Relaxed surfaces of RhNi4 (I4/m)

Miller indices refer to the conventional cell with roughly a = 5.6 Å, c = 3.6 Å. A slab's termination, or an adsorbate's site, needn't be the most stable one. Unless it was free, the lattice is the bulk crystal's, which may come from another functional.

A (121) slab (20 Ni and 5 Rh atoms, net moment 21.1 μB), relaxed in r2SCAN:
25
Lattice="4.3658 0 0 2.1696 6.2939 0 0 0 22.6092" pbc="T T F"
Rh 3.645 1.269 7.203
Ni 1.474 2.531 7.209
Ni 3.608 3.818 7.22
Ni 5.834 5.032 7.218
Ni 3.632 6.281 7.235
Ni 2.899 0.021 9.237
Ni 0.744 1.242 9.235
Rh 5.09 3.779 9.246
Ni 2.911 5.052 9.229
Ni 2.902 2.506 9.254
Rh 0 0 11.305
Ni 2.188 1.268 11.29
Ni 4.336 2.532 11.305
Ni 2.2 3.762 11.305
Ni 4.347 5.026 11.319
Ni 3.625 1.242 13.38
Rh 1.445 2.515 13.363
Ni 3.634 3.788 13.355
Ni 5.792 5.052 13.374
Ni 3.637 6.273 13.372
Ni 2.903 0.013 15.375
Ni 0.701 1.262 15.392
Ni 2.928 2.476 15.389
Ni 5.062 3.763 15.401
Rh 2.89 5.025 15.406

A (231) slab (32 Ni and 8 Rh atoms, net moment 33.7 μB), relaxed in r2SCAN:
40
Lattice="4.3658 0 0 -0.7498 9.0423 0 0 0 25.516" pbc="T T F"
Ni 3.556 2.689 7.319
Ni 1.44 1.456 7.542
Rh 3.635 0.264 7.781
Ni 0.7 8.081 8.1
Ni 2.904 6.873 8.357
Ni 0.694 5.719 8.611
Ni 2.933 4.47 8.899
Rh 0.759 3.273 9.092
Ni 2.904 1.987 9.482
Ni 0.74 0.741 9.761
Ni 2.141 8.582 10.05
Ni -0.015 7.351 10.318
Rh 2.162 6.103 10.619
Ni -0.021 4.884 10.913
Ni 2.191 3.644 11.183
Ni -0.011 2.466 11.421
Ni 2.189 1.224 11.737
Rh 0 0.003 12.05
Ni 1.424 7.809 12.355
Ni 3.642 6.581 12.618
Ni 1.42 5.375 12.898
Ni 3.638 4.147 13.161
Rh 1.447 2.91 13.466
Ni 3.623 1.69 13.779
Ni 1.458 0.448 14.095
Ni 2.871 8.312 14.333
Ni 0.718 7.072 14.603
Rh 2.9 5.853 14.897
Ni 0.712 4.604 15.198
Ni 2.922 3.374 15.466
Ni 0.706 2.173 15.755
Ni 2.908 0.926 16.034
Rh -0.062 8.683 16.424
Ni 2.13 7.486 16.617
Ni 0.003 6.237 16.905
Ni 2.159 5.082 17.159
Ni -0.004 3.875 17.416
Rh 2.178 2.649 17.735
Ni 0.007 1.457 17.974
Ni 2.256 0.224 18.197

A (101) slab (16 Ni and 4 Rh atoms, net moment 16.8 μB), relaxed in r2SCAN:
20
Lattice="4.3658 0 0 0.7232 4.3055 0 0 0 25.7759" pbc="T T F"
Ni 4.348 2.217 7.357
Ni 2.185 1.154 7.863
Rh 0.007 0.002 8.343
Ni 2.886 3.224 8.945
Ni 0.763 2.092 9.601
Ni 2.923 1.001 10.161
Ni 1.474 4.213 10.787
Rh 3.643 3.081 11.385
Ni 1.464 1.954 11.976
Ni 3.675 0.86 12.594
Ni 2.164 4.079 13.182
Ni 4.375 2.986 13.8
Rh 2.195 1.859 14.391
Ni 4.365 0.727 14.989
Ni 2.916 3.939 15.615
Ni 0.71 2.847 16.175
Ni 2.953 1.716 16.831
Rh 0.743 0.632 17.433
Ni 3.654 3.786 17.913
Ni 1.491 2.722 18.419

A (110) slab (12 Ni and 3 Rh atoms, net moment 12.5 μB), relaxed in r2SCAN:
15
Lattice="3.5538 0 0 1.7769 3.9879 0 0 0 25.5258" pbc="T T F"
Ni 3.554 0.875 7.305
Ni 1.777 2.392 8.053
Rh 3.554 3.963 8.704
Ni 3.554 1.612 9.614
Ni 1.777 3.181 10.4
Ni 1.777 0.804 11.133
Ni 3.554 2.381 11.95
Rh 0 0 12.763
Ni 1.777 1.607 13.576
Ni 3.554 3.184 14.393
Ni 3.554 0.807 15.126
Ni 1.777 2.376 15.912
Rh 1.777 0.025 16.821
Ni 3.554 1.596 17.473
Ni 1.777 3.113 18.221
